Relaxed crystal structures

Cs3Ga7Ge6As4 (F-43m), relaxed in r2SCAN+rVV10:
{"group": "F-43m", "cell": {"a": 15.67}, "sites": [["Ga", "4a", 0, 0, 0], ["Ga", "4d", 0.75, 0.75, 0.75], ["As", "16e", 0.094, 0.094, 0.094], ["As", "16e", 0.6552, 0.6552, 0.6552], ["Ga", "48h", 0.0562, 0.0562, 0.2456], ["Ge", "48h", 0.6921, 0.6921, 0.4987], ["Cs", "16e", 0.8756, 0.8756, 0.8756], ["Cs", "4c", 0.25, 0.25, 0.25], ["Cs", "4b", 0.5, 0.5, 0.5]]}

Cs3Ga7Si6Sb4 (F-43m), relaxed in r2SCAN+rVV10:
{"group": "F-43m", "cell": {"a": 15.939}, "sites": [["Ga", "4a", 0, 0, 0], ["Ga", "4d", 0.75, 0.75, 0.75], ["Sb", "16e", 0.0973, 0.0973, 0.0973], ["Sb", "16e", 0.6524, 0.6524, 0.6524], ["Ga", "48h", 0.0565, 0.0565, 0.255], ["Si", "48h", 0.6943, 0.6943, 0.4942], ["Cs", "16e", 0.8764, 0.8764, 0.8764], ["Cs", "4c", 0.25, 0.25, 0.25], ["Cs", "4b", 0.5, 0.5, 0.5]]}

Ba2Ga6Sn9Sb2 (F-43m), relaxed in r2SCAN+rVV10:
{"group": "F-43m", "cell": {"a": 16.881}, "sites": [["Sn", "4a", 0, 0, 0], ["Sn", "4d", 0.75, 0.75, 0.75], ["Sb", "16e", 0.0975, 0.0975, 0.0975], ["Sn", "16e", 0.6533, 0.6533, 0.6533], ["Ga", "48h", 0.0525, 0.0525, 0.2471], ["Sn", "48h", 0.6903, 0.6903, 0.4929], ["Ba", "16e", 0.8734, 0.8734, 0.8734]]}

K2Ga6Sn7Sb4 (F-43m), relaxed in r2SCAN+rVV10:
{"group": "F-43m", "cell": {"a": 16.896}, "sites": [["Sn", "4a", 0, 0, 0], ["Sn", "4d", 0.75, 0.75, 0.75], ["Sb", "16e", 0.0973, 0.0973, 0.0973], ["Sb", "16e", 0.6533, 0.6533, 0.6533], ["Ga", "48h", 0.052, 0.052, 0.2457], ["Sn", "48h", 0.6899, 0.6899, 0.4907], ["K", "16e", 0.8769, 0.8769, 0.8769]]}

Cs6Ga12Ge13Si4Sb5 (F-43m), relaxed in r2SCAN+rVV10:
{"group": "F-43m", "cell": {"a": 15.951}, "sites": [["Sb", "4a", 0, 0, 0], ["Ge", "4d", 0.75, 0.75, 0.75], ["Si", "16e", 0.0965, 0.0965, 0.0965], ["Sb", "16e", 0.6515, 0.6515, 0.6515], ["Ga", "48h", 0.0571, 0.0571, 0.2414], ["Ge", "48h", 0.6929, 0.6929, 0.4909], ["Cs", "16e", 0.8758, 0.8758, 0.8758], ["Cs", "4c", 0.25, 0.25, 0.25], ["Cs", "4b", 0.5, 0.5, 0.5]]}

Cs3Ga6Ge7As4 (F-43m), relaxed in r2SCAN+rVV10:
{"group": "F-43m", "cell": {"a": 15.755}, "sites": [["Ge", "4a", 0, 0, 0], ["Ge", "4d", 0.75, 0.75, 0.75], ["As", "16e", 0.0937, 0.0937, 0.0937], ["As", "16e", 0.653, 0.653, 0.653], ["Ga", "48h", 0.0561, 0.0561, 0.2463], ["Ge", "48h", 0.6923, 0.6923, 0.4972], ["Cs", "16e", 0.8744, 0.8744, 0.8744], ["Cs", "4c", 0.25, 0.25, 0.25], ["Cs", "4b", 0.5, 0.5, 0.5]]}

Rb3Ga6Ge7As4 (F-43m), relaxed in r2SCAN+rVV10:
{"group": "F-43m", "cell": {"a": 15.631}, "sites": [["Ge", "4a", 0, 0, 0], ["Ge", "4d", 0.75, 0.75, 0.75], ["As", "16e", 0.0931, 0.0931, 0.0931], ["As", "16e", 0.6542, 0.6542, 0.6542], ["Ga", "48h", 0.056, 0.056, 0.2462], ["Ge", "48h", 0.6925, 0.6925, 0.4974], ["Rb", "16e", 0.8749, 0.8749, 0.8749], ["Rb", "4c", 0.25, 0.25, 0.25], ["Rb", "4b", 0.5, 0.5, 0.5]]}

CsRb2Ga6Ge7As4 (F-43m), relaxed in r2SCAN+rVV10:
{"group": "F-43m", "cell": {"a": 15.65}, "sites": [["Ge", "4a", 0, 0, 0], ["Ge", "4d", 0.75, 0.75, 0.75], ["As", "16e", 0.0931, 0.0931, 0.0931], ["As", "16e", 0.6541, 0.6541, 0.6541], ["Ga", "48h", 0.0559, 0.0559, 0.246], ["Ge", "48h", 0.6926, 0.6926, 0.4975], ["Rb", "16e", 0.8748, 0.8748, 0.8748], ["Cs", "4c", 0.25, 0.25, 0.25], ["Cs", "4b", 0.5, 0.5, 0.5]]}

Rb5Ga12Ge14As8 (F-43m), relaxed in r2SCAN+rVV10:
{"group": "F-43m", "cell": {"a": 15.599}, "sites": [["Ge", "4a", 0, 0, 0], ["Ge", "4d", 0.75, 0.75, 0.75], ["As", "16e", 0.0932, 0.0932, 0.0932], ["As", "16e", 0.6547, 0.6547, 0.6547], ["Ga", "48h", 0.0558, 0.0558, 0.2459], ["Ge", "48h", 0.6925, 0.6925, 0.4971], ["Rb", "16e", 0.8752, 0.8752, 0.8752], ["Rb", "4b", 0.5, 0.5, 0.5]]}

Cs6Ga13Al4Si4As13 (F-43m), relaxed in r2SCAN+rVV10:
{"group": "F-43m", "cell": {"a": 15.686}, "sites": [["Ga", "4a", 0, 0, 0], ["As", "4d", 0.75, 0.75, 0.75], ["Si", "16e", 0.094, 0.094, 0.094], ["Al", "16e", 0.6548, 0.6548, 0.6548], ["Ga", "48h", 0.057, 0.057, 0.2409], ["As", "48h", 0.6905, 0.6905, 0.5013], ["Cs", "16e", 0.8772, 0.8772, 0.8772], ["Cs", "4c", 0.25, 0.25, 0.25], ["Cs", "4b", 0.5, 0.5, 0.5]]}

Cs6Ga17Ge4As13 (F-43m), relaxed in r2SCAN+rVV10:
{"group": "F-43m", "cell": {"a": 15.729}, "sites": [["Ga", "4a", 0, 0, 0], ["As", "4d", 0.75, 0.75, 0.75], ["Ge", "16e", 0.0944, 0.0944, 0.0944], ["Ga", "16e", 0.6549, 0.6549, 0.6549], ["Ga", "48h", 0.0568, 0.0568, 0.2427], ["As", "48h", 0.6908, 0.6908, 0.5008], ["Cs", "16e", 0.8764, 0.8764, 0.8764], ["Cs", "4c", 0.25, 0.25, 0.25], ["Cs", "4b", 0.5, 0.5, 0.5]]}

Cs6Ga13Ge13As8 (F-43m), relaxed in r2SCAN+rVV10:
{"group": "F-43m", "cell": {"a": 15.715}, "sites": [["Ge", "4a", 0, 0, 0], ["Ga", "4d", 0.75, 0.75, 0.75], ["As", "16e", 0.094, 0.094, 0.094], ["As", "16e", 0.6545, 0.6545, 0.6545], ["Ga", "48h", 0.056, 0.056, 0.2466], ["Ge", "48h", 0.6921, 0.6921, 0.4983], ["Cs", "16e", 0.8746, 0.8746, 0.8746], ["Cs", "4c", 0.25, 0.25, 0.25], ["Cs", "4b", 0.5, 0.5, 0.5]]}

Cs6Ga13Ge13As8 (F-43m), relaxed in r2SCAN:
{"group": "F-43m", "cell": {"a": 15.799}, "sites": [["Ge", "4a", 0, 0, 0], ["Ga", "4d", 0.75, 0.75, 0.75], ["As", "16e", 0.0939, 0.0939, 0.0939], ["As", "16e", 0.6545, 0.6545, 0.6545], ["Ga", "48h", 0.056, 0.056, 0.2464], ["Ge", "48h", 0.6921, 0.6921, 0.4984], ["Cs", "16e", 0.8745, 0.8745, 0.8745], ["Cs", "4c", 0.25, 0.25, 0.25], ["Cs", "4b", 0.5, 0.5, 0.5]]}

K6Ga13Ge13As8 (F-43m), relaxed in r2SCAN+rVV10:
{"group": "F-43m", "cell": {"a": 15.513}, "sites": [["Ge", "4a", 0, 0, 0], ["Ga", "4d", 0.75, 0.75, 0.75], ["As", "16e", 0.0929, 0.0929, 0.0929], ["As", "16e", 0.656, 0.656, 0.656], ["Ga", "48h", 0.0559, 0.0559, 0.2462], ["Ge", "48h", 0.6925, 0.6925, 0.4988], ["K", "16e", 0.8752, 0.8752, 0.8752], ["K", "4c", 0.25, 0.25, 0.25], ["K", "4b", 0.5, 0.5, 0.5]]}

Ga6AlAs4Te4 (F-43m), relaxed in r2SCAN+rVV10:
{"group": "F-43m", "cell": {"a": 11.623}, "sites": [["Ga", "24g", 0.0069, 0.25, 0.25], ["Al", "4b", 0.5, 0.5, 0.5], ["As", "16e", 0.3762, 0.3762, 0.3762], ["Te", "16e", 0.8862, 0.8862, 0.8862]]}
